Relaxed structures: Pnma PdSi(011) on R-3m Ge4As2Te7(0001)

3 cells of PdSi(011) on 8 of Ge4As2Te7(0001), with [01-1] along [10-10]; the film is strained by +2.0% and −1.4% in the plane and −0.2% along its normal. The learned potential PET-MAD placed the film on the substrate, for up to three pairs of terminations. DFT then relaxed up to 6 Å on each side of the interface, with the rest of the substrate held and the rest of the film rigid, and the same atoms of each slab alone.

The interface (16 As, 32 Ge, 48 Pd, 48 Si and 56 Te atoms), relaxed in r2SCAN+rVV10:
200
Lattice="0 7.1746 0 -16.5691 0 0 0 0 48" pbc="T T F"
Te -12.425 0.001 7.348
Te -8.283 0.001 7.348
Te -4.141 0.001 7.348
Te 0.001 0.001 7.348
Te -14.497 3.588 7.348
Te -10.354 3.588 7.348
Te -6.212 3.588 7.348
Te -2.07 3.588 7.348
As -12.426 2.392 8.885
As -8.284 2.392 8.885
As -4.141 2.392 8.885
As 0.001 2.392 8.885
As -14.497 5.979 8.885
As -10.355 5.979 8.885
As -6.213 5.979 8.885
As -2.07 5.979 8.885
Te -14.494 1.198 10.72
Te -10.351 1.198 10.72
Te -6.209 1.198 10.72
Te -2.067 1.198 10.72
Te -16.565 4.785 10.72
Te -12.422 4.785 10.72
Te -8.28 4.785 10.72
Te -4.138 4.785 10.72
Ge -12.427 0 12.385
Ge -8.285 0 12.385
Ge -4.142 0 12.385
Ge 0 0 12.385
Ge -14.498 3.587 12.385
Ge -10.356 3.587 12.385
Ge -6.213 3.587 12.385
Ge -2.071 3.587 12.385
Te -12.427 2.392 14.181
Te -8.285 2.392 14.181
Te -4.142 2.392 14.181
Te 0 2.392 14.181
Te -14.498 5.979 14.181
Te -10.356 5.979 14.181
Te -6.213 5.979 14.181
Te -2.071 5.979 14.181
Ge -14.498 1.196 15.894
Ge -10.356 1.196 15.894
Ge -6.213 1.196 15.894
Ge -2.071 1.196 15.894
Ge -12.427 4.783 15.894
Ge -8.285 4.783 15.894
Ge -4.142 4.783 15.894
Ge 0 4.783 15.894
Te -12.427 0 17.654
Te -8.285 0 17.654
Te -4.142 0 17.654
Te 0 0 17.654
Te -14.498 3.587 17.654
Te -10.356 3.587 17.654
Te -6.213 3.587 17.654
Te -2.071 3.587 17.654
Ge -12.427 2.392 19.415
Ge -8.285 2.392 19.415
Ge -4.142 2.392 19.415
Ge 0 2.392 19.415
Ge -14.498 5.979 19.415
Ge -10.356 5.979 19.415
Ge -6.213 5.979 19.415
Ge -2.071 5.979 19.415
Te -14.498 1.196 21.127
Te -10.356 1.196 21.127
Te -6.213 1.196 21.127
Te -2.071 1.196 21.127
Te -12.427 4.783 21.127
Te -8.285 4.783 21.127
Te -4.142 4.783 21.127
Te 0 4.783 21.127
Ge -12.427 0 22.923
Ge -8.285 0 22.923
Ge -4.142 0 22.923
Ge 0 0 22.923
Ge -14.498 3.587 22.923
Ge -10.356 3.587 22.923
Ge -6.213 3.587 22.923
Ge -2.071 3.587 22.923
Te -12.424 2.384 24.617
Te -8.275 2.389 24.578
Te -4.137 2.406 24.596
Te -0.006 2.409 24.604
Te -14.502 5.992 24.595
Te -10.366 5.976 24.578
Te -6.217 5.97 24.617
Te -2.065 5.996 24.603
As -6.151 1.499 26.331
As -12.492 5.086 26.334
As -1.986 1.132 26.441
As -10.526 1.292 26.443
As -0.084 4.719 26.44
As -8.117 4.882 26.441
As -14.596 1.168 26.559
As -4.043 4.755 26.559
Te -10.384 3.547 27.928
Te -8.258 7.135 27.93
Te -14.582 3.56 27.956
Te -4.06 7.148 27.954
Te -0.049 0.01 28.122
Te -2.02 3.597 28.122
Te -6.066 3.556 28.207
Te -12.576 7.144 28.21
Si -4.322 2.863 30.282
Si -14.331 6.451 30.281
Si -15.261 2.937 30.386
Si -9.74 2.907 30.351
Si -8.915 6.493 30.35
Si -3.394 6.524 30.387
Pd -16.198 0.746 30.967
Pd -2.457 4.334 30.969
Pd -10.714 0.743 31.112
Pd -7.941 4.331 31.114
Pd -5.219 0.745 31.188
Pd -13.436 4.332 31.188
Pd -13.526 1.459 31.329
Pd -8.011 1.465 31.347
Pd -5.13 5.046 31.329
Pd -10.644 5.052 31.348
Pd -2.504 1.442 31.377
Pd -16.151 5.029 31.376
Si -0.684 2.899 31.944
Si -1.401 6.487 31.944
Si -11.673 2.888 31.962
Si -6.168 2.907 32.012
Si -12.488 6.495 32.013
Si -6.982 6.476 31.962
Si -15.246 1.316 33.155
Si -9.703 1.334 33.22
Si -4.179 1.342 33.242
Si -14.476 4.929 33.241
Si -8.953 4.922 33.22
Si -3.41 4.903 33.156
Pd -13.448 2.796 33.961
Pd -7.913 2.808 33.956
Pd -2.386 2.788 33.969
Pd -16.27 6.376 33.969
Pd -10.743 6.396 33.956
Pd -5.209 6.384 33.96
Pd -16.217 3.405 34.207
Pd -10.686 3.406 34.243
Pd -7.97 6.994 34.245
Pd -2.439 6.992 34.209
Pd -5.154 3.415 34.257
Pd -13.502 7.002 34.257
Si -11.716 1.299 35.043
Si -6.18 1.29 35.04
Si -0.647 1.284 35.028
Si -12.477 4.877 35.04
Si -6.941 4.886 35.043
Si -1.44 4.872 35.028
Si -14.429 3.251 36.153
Si -8.906 3.251 36.153
Si -3.383 3.251 36.153
Si -15.274 6.839 36.153
Si -9.751 6.839 36.153
Si -4.227 6.839 36.153
Pd -13.456 1.105 36.914
Pd -7.932 1.105 36.914
Pd -2.409 1.105 36.914
Pd -16.246 4.694 36.91
Pd -10.723 4.694 36.91
Pd -5.2 4.694 36.91
Pd -16.197 1.772 37.219
Pd -10.674 1.772 37.219
Pd -5.151 1.772 37.219
Pd -13.504 5.356 37.222
Pd -7.981 5.356 37.222
Pd -2.458 5.356 37.222
Si -12.496 3.201 37.972
Si -6.973 3.201 37.972
Si -1.45 3.201 37.972
Si -11.683 6.787 37.971
Si -6.16 6.787 37.971
Si -0.637 6.787 37.971
Si -14.45 1.701 39.171
Si -8.927 1.701 39.171
Si -3.404 1.701 39.171
Si -15.252 5.29 39.174
Si -9.729 5.29 39.174
Si -4.206 5.29 39.174
Pd -16.294 3.153 39.767
Pd -10.771 3.153 39.767
Pd -5.247 3.153 39.767
Pd -13.407 6.74 39.772
Pd -7.884 6.74 39.772
Pd -2.361 6.74 39.772
Pd -16.233 0.28 40.041
Pd -10.71 0.28 40.041
Pd -5.187 0.28 40.041
Pd -13.468 3.869 40.047
Pd -7.945 3.869 40.047
Pd -2.422 3.869 40.047
Si -12.535 1.701 40.771
Si -7.012 1.701 40.771
Si -1.489 1.701 40.771
Si -11.639 5.287 40.779
Si -6.117 5.287 40.779
Si -0.594 5.287 40.779

The strained slab of Pnma PdSi(011) alone (48 Pd and 48 Si atoms), relaxed in r2SCAN+rVV10:
96
Lattice="0 7.1746 0 -16.5691 0 0 0 0 24" pbc="T T F"
Si -15.3 2.817 6.713
Si -9.776 2.817 6.714
Si -4.253 2.817 6.713
Si -14.405 6.404 6.713
Si -8.882 6.404 6.713
Si -3.359 6.404 6.714
Pd -16.22 0.668 7.545
Pd -10.697 0.668 7.545
Pd -5.174 0.668 7.545
Pd -13.485 4.256 7.545
Pd -7.962 4.256 7.545
Pd -2.439 4.256 7.545
Pd -13.526 1.391 7.74
Pd -8.003 1.391 7.74
Pd -2.48 1.391 7.74
Pd -16.179 4.978 7.74
Pd -10.656 4.978 7.74
Pd -5.133 4.978 7.74
Si -11.688 2.837 8.37
Si -6.164 2.837 8.37
Si -0.641 2.837 8.37
Si -12.495 6.425 8.371
Si -6.972 6.425 8.371
Si -1.448 6.425 8.371
Si -15.227 1.359 9.597
Si -9.704 1.359 9.597
Si -4.181 1.359 9.597
Si -14.478 4.946 9.597
Si -8.955 4.946 9.598
Si -3.432 4.946 9.598
Pd -13.445 2.815 10.344
Pd -7.922 2.815 10.344
Pd -2.399 2.815 10.344
Pd -16.26 6.403 10.344
Pd -10.737 6.403 10.344
Pd -5.214 6.403 10.344
Pd -16.216 3.427 10.656
Pd -10.693 3.427 10.656
Pd -5.17 3.427 10.656
Pd -13.49 7.015 10.657
Pd -7.967 7.015 10.657
Pd -2.443 7.015 10.657
Si -11.699 1.31 11.427
Si -6.176 1.31 11.427
Si -0.653 1.31 11.427
Si -12.484 4.897 11.428
Si -6.961 4.897 11.428
Si -1.438 4.897 11.428
Si -14.43 3.297 12.546
Si -8.907 3.297 12.546
Si -3.384 3.297 12.546
Si -15.275 6.885 12.546
Si -9.752 6.885 12.546
Si -4.229 6.885 12.546
Pd -13.457 1.15 13.307
Pd -7.934 1.15 13.307
Pd -2.411 1.15 13.307
Pd -16.248 4.739 13.304
Pd -10.725 4.739 13.304
Pd -5.202 4.739 13.304
Pd -16.198 1.817 13.612
Pd -10.675 1.817 13.612
Pd -5.152 1.817 13.612
Pd -13.506 5.402 13.616
Pd -7.983 5.402 13.616
Pd -2.46 5.402 13.616
Si -12.498 3.246 14.365
Si -6.975 3.246 14.365
Si -1.452 3.246 14.365
Si -11.684 6.832 14.364
Si -6.161 6.832 14.364
Si -0.638 6.832 14.364
Si -14.451 1.747 15.565
Si -8.928 1.747 15.565
Si -3.405 1.747 15.565
Si -15.254 5.335 15.567
Si -9.731 5.335 15.567
Si -4.208 5.335 15.567
Pd -16.295 3.199 16.161
Pd -10.772 3.199 16.161
Pd -5.249 3.199 16.161
Pd -13.409 6.785 16.165
Pd -7.886 6.785 16.165
Pd -2.362 6.785 16.165
Pd -16.235 0.326 16.435
Pd -10.712 0.326 16.435
Pd -5.189 0.326 16.435
Pd -13.47 3.914 16.44
Pd -7.947 3.914 16.44
Pd -2.424 3.914 16.44
Si -12.537 1.747 17.165
Si -7.013 1.747 17.165
Si -1.49 1.747 17.165
Si -11.641 5.333 17.173
Si -6.118 5.333 17.173
Si -0.595 5.333 17.173
